Relaxed surfaces of CdInZnCu3 (Pmma)

Miller indices refer to the conventional cell with roughly a = 5.0 Å, b = 5.0 Å, c = 7.1 Å. A slab's termination, or an adsorbate's site, needn't be the most stable one. Unless it was free, the lattice is the bulk crystal's, which may come from another functional.

A (001) slab (4 Cd, 12 Cu, 4 In and 4 Zn atoms), relaxed in RPBE with the first 10 atoms held:
24
Lattice="7.3056 0 0 -0.0079 7.3056 0 0 0 21.6477" pbc="T T F"
Cu 5.49 0.011 9.935
Cu 7.293 1.816 9.935
Cu 1.833 3.663 9.935
Cu 3.636 5.469 9.935
In 2.739 0.913 10.918
In 6.387 4.566 10.918
Cu 0 0 11.762
Cu 5.477 1.826 11.762
Cu 3.649 3.653 11.762
Cu 1.82 5.479 11.762
Cd 6.391 0.913 7.357
Zn 3.686 0.073 8.059
Zn 1.791 1.753 8.059
Zn 7.229 3.62 8.059
Zn 5.546 5.512 8.059
Cd 4.382 2.92 8.814
Cd 1.087 6.212 8.814
In 0.552 2.381 13.394
In 4.918 6.751 13.394
Cu 3.528 1.893 13.488
Cu 5.408 3.776 13.488
Cu 0.061 5.356 13.488
Cu 1.941 7.239 13.488
Cd 2.735 4.566 14.197

A (001) slab with H added as an adsorbate (4 Cd, 12 Cu, 1 H, 4 In and 4 Zn atoms), relaxed in RPBE with the first 13 atoms held:
25
Lattice="7.3056 0 0 -0.0079 7.3056 0 0 0 21.6477" pbc="T T F"
Cd 6.391 0.913 6.107
Zn 3.686 0.073 6.809
Zn 1.791 1.753 6.809
Zn 7.229 3.62 6.809
Zn 5.546 5.512 6.809
Cd 4.382 2.92 7.564
Cd 1.087 6.212 7.564
Cu 5.49 0.011 8.685
Cu 7.293 1.816 8.685
Cu 1.833 3.663 8.685
Cu 3.636 5.469 8.685
In 2.739 0.913 9.668
In 6.387 4.566 9.668
Cu 3.634 3.586 10.367
Cu 1.835 5.546 10.366
Cu 0.057 0.034 10.488
Cu 5.42 1.793 10.488
In 0.508 2.452 11.945
In 4.96 6.679 11.941
Cu 5.359 3.801 12.163
Cu 0.109 5.332 12.163
Cu 3.537 1.891 12.279
Cu 1.932 7.242 12.278
Cd 2.733 4.566 12.821
H 2.743 0.91 13.356

A (001) slab with H added as an adsorbate (4 Cd, 12 Cu, 1 H, 4 In and 4 Zn atoms), relaxed in RPBE with the first 13 atoms held:
25
Lattice="7.3056 0 0 -0.0079 7.3056 0 0 0 21.6477" pbc="T T F"
Cd 2.735 4.566 6.201
Cu 3.528 1.893 6.91
Cu 5.408 3.776 6.91
Cu 0.061 5.356 6.91
Cu 1.941 7.239 6.91
In 0.552 2.381 7.003
In 4.918 6.751 7.003
Cu 0 0 8.636
Cu 5.477 1.826 8.636
Cu 3.649 3.653 8.636
Cu 1.82 5.479 8.636
In 2.739 0.913 9.48
In 6.387 4.566 9.48
Cu 0.065 1.835 10.304
Cu 5.406 7.296 10.303
Cu 1.851 3.632 10.439
Cu 3.62 5.502 10.438
Cd 4.466 2.939 11.365
Cd 1.003 6.193 11.361
Zn 1.769 1.842 12.276
Zn 7.223 3.641 12.325
Zn 5.554 5.494 12.326
Zn 3.708 7.3 12.273
Cd 6.395 0.914 12.878
H 2.73 0.903 13.361

A (001) slab with H added as an adsorbate (4 Cd, 12 Cu, 1 H, 4 In and 4 Zn atoms), relaxed in RPBE with the first 13 atoms held:
25
Lattice="7.3056 0 0 -0.0079 7.3056 0 0 0 21.6477" pbc="T T F"
Cd 2.735 4.566 6.201
Cu 3.528 1.893 6.91
Cu 5.408 3.776 6.91
Cu 0.061 5.356 6.91
Cu 1.941 7.239 6.91
In 0.552 2.381 7.003
In 4.918 6.751 7.003
Cu 0 0 8.636
Cu 5.477 1.826 8.636
Cu 3.649 3.653 8.636
Cu 1.82 5.479 8.636
In 2.739 0.913 9.48
In 6.387 4.566 9.48
Cu 5.495 0.016 10.433
Cu 7.288 1.811 10.433
Cu 1.817 3.647 10.399
Cu 3.652 5.485 10.399
Cd 4.409 2.893 11.507
Cd 1.06 6.239 11.507
Zn 3.662 0.051 12.254
Zn 1.815 1.776 12.254
Zn 7.251 3.643 12.254
Zn 5.524 5.489 12.254
Cd 6.391 0.913 13.107
H 6.391 0.913 14.833

A (001) slab with H added as an adsorbate (4 Cd, 12 Cu, 1 H, 4 In and 4 Zn atoms), relaxed in RPBE with the first 13 atoms held:
25
Lattice="7.3056 0 0 -0.0079 7.3056 0 0 0 21.6477" pbc="T T F"
Cd 6.391 0.913 6.107
Zn 3.686 0.073 6.809
Zn 1.791 1.753 6.809
Zn 7.229 3.62 6.809
Zn 5.546 5.512 6.809
Cd 4.382 2.92 7.564
Cd 1.087 6.212 7.564
Cu 5.49 0.011 8.685
Cu 7.293 1.816 8.685
Cu 1.833 3.663 8.685
Cu 3.636 5.469 8.685
In 2.739 0.913 9.668
In 6.387 4.566 9.668
Cu 5.468 1.913 10.285
Cu 0.018 7.21 10.271
Cu 3.674 3.684 10.529
Cu 1.799 5.431 10.561
In 1.306 3.039 11.9
Cd 4.163 6.121 11.873
Cu 1.678 0.189 12.15
Cu 3.788 1.643 12.152
Cu 5.641 3.551 12.228
Cu 7.139 5.581 12.242
In 6.375 0.907 12.786
H 6.194 4.708 13.28

A (001) slab with CH3 added as an adsorbate (1 C, 4 Cd, 12 Cu, 3 H, 4 In and 4 Zn atoms), relaxed in RPBE with the first 13 atoms held:
28
Lattice="7.3056 0 0 -0.0079 7.3056 0 0 0 21.6477" pbc="T T F"
Cd 6.391 0.913 6.107
Zn 3.686 0.073 6.809
Zn 1.791 1.753 6.809
Zn 7.229 3.62 6.809
Zn 5.546 5.512 6.809
Cd 4.382 2.92 7.564
Cd 1.087 6.212 7.564
Cu 5.49 0.011 8.685
Cu 7.293 1.816 8.685
Cu 1.833 3.663 8.685
Cu 3.636 5.469 8.685
In 2.739 0.913 9.668
In 6.387 4.566 9.668
Cu 3.615 3.556 10.38
Cu 1.851 5.571 10.377
Cu 0.064 0.045 10.506
Cu 5.402 1.786 10.492
In 0.536 2.501 11.807
In 4.921 6.631 11.801
Cu 5.352 3.804 12.161
Cu 0.118 5.326 12.16
Cu 1.949 7.265 12.315
Cu 3.523 1.868 12.351
Cd 2.742 4.573 12.8
C 2.784 0.997 14.131
H 2.114 0.152 14.406
H 3.747 0.763 14.606
H 2.343 1.878 14.614

A (001) slab with CH3 added as an adsorbate (1 C, 4 Cd, 12 Cu, 3 H, 4 In and 4 Zn atoms), relaxed in RPBE with the first 13 atoms held:
28
Lattice="7.3056 0 0 -0.0079 7.3056 0 0 0 21.6477" pbc="T T F"
Cd 2.735 4.566 6.201
Cu 3.528 1.893 6.91
Cu 5.408 3.776 6.91
Cu 0.061 5.356 6.91
Cu 1.941 7.239 6.91
In 0.552 2.381 7.003
In 4.918 6.751 7.003
Cu 0 0 8.636
Cu 5.477 1.826 8.636
Cu 3.649 3.653 8.636
Cu 1.82 5.479 8.636
In 2.739 0.913 9.48
In 6.387 4.566 9.48
Cu 0.097 1.933 10.186
Cu 5.384 0.1 10.419
Cu 1.881 3.706 10.433
Cu 3.707 5.515 10.418
Cd 1.174 6.216 11.482
Cd 4.426 2.907 11.583
Zn 1.893 1.788 12.166
Zn 5.674 5.546 12.182
Zn 7.301 3.625 12.268
Zn 3.723 7.269 12.685
Cd 6.57 0.952 12.81
C 3.491 6.759 14.652
H 2.476 6.369 14.802
H 4.219 6.002 14.975
H 3.63 0.361 15.257

A (001) slab (4 Cd, 12 Cu, 4 In and 4 Zn atoms), relaxed in RPBE with the first 13 atoms held:
24
Lattice="7.3056 0 0 -0.0079 7.3056 0 0 0 21.6477" pbc="T T F"
Cd 6.391 0.913 6.107
Zn 3.686 0.073 6.809
Zn 1.791 1.753 6.809
Zn 7.229 3.62 6.809
Zn 5.546 5.512 6.809
Cd 4.382 2.92 7.564
Cd 1.087 6.212 7.564
Cu 5.49 0.011 8.685
Cu 7.293 1.816 8.685
Cu 1.833 3.663 8.685
Cu 3.636 5.469 8.685
In 2.739 0.913 9.668
In 6.387 4.566 9.668
Cu 3.675 3.627 10.337
Cu 1.794 5.506 10.337
Cu 7.302 0.003 10.489
Cu 5.48 1.823 10.489
In 0.538 2.367 12.109
In 4.931 6.765 12.108
Cu 3.511 1.918 12.168
Cu 5.383 3.792 12.169
Cu 0.086 5.339 12.169
Cu 1.958 7.214 12.168
Cd 2.734 4.566 12.79
